Relaxed crystal structures

HfRu2Be (Fm-3m), relaxed in r2SCAN:
{"group": "Fm-3m", "cell": {"a": 6.075}, "sites": [["Hf", "4a", 0, 0, 0], ["Ru", "8c", 0.25, 0.25, 0.25], ["Be", "4b", 0.5, 0.5, 0.5]]}

Ru2HfAl (Fm-3m), relaxed in r2SCAN:
{"group": "Fm-3m", "cell": {"a": 6.23}, "sites": [["Hf", "4a", 0, 0, 0], ["Ru", "8c", 0.25, 0.25, 0.25], ["Al", "4b", 0.5, 0.5, 0.5]]}

HfTiBe2 (Fm-3m), relaxed in r2SCAN:
{"group": "Fm-3m", "cell": {"a": 6.057}, "sites": [["Hf", "4a", 0, 0, 0], ["Be", "8c", 0.25, 0.25, 0.25], ["Ti", "4b", 0.5, 0.5, 0.5]]}

HfTc2Si (Fm-3m), relaxed in r2SCAN:
{"group": "Fm-3m", "cell": {"a": 6.196}, "sites": [["Hf", "4a", 0, 0, 0], ["Tc", "8c", 0.25, 0.25, 0.25], ["Si", "4b", 0.5, 0.5, 0.5]]}

LiHfRh2 (Fm-3m), relaxed in PBEsol:
{"group": "Fm-3m", "cell": {"a": 6.156}, "sites": [["Hf", "4a", 0, 0, 0], ["Rh", "8c", 0.25, 0.25, 0.25], ["Li", "4b", 0.5, 0.5, 0.5]]}

Rh2HfAl (Fm-3m), relaxed in r2SCAN:
{"group": "Fm-3m", "cell": {"a": 6.261}, "sites": [["Hf", "4a", 0, 0, 0], ["Rh", "8c", 0.25, 0.25, 0.25], ["Al", "4b", 0.5, 0.5, 0.5]]}

HfTc2Al (Fm-3m), relaxed in PBEsol:
{"group": "Fm-3m", "cell": {"a": 6.257}, "sites": [["Hf", "4a", 0, 0, 0], ["Tc", "8c", 0.25, 0.25, 0.25], ["Al", "4b", 0.5, 0.5, 0.5]]}
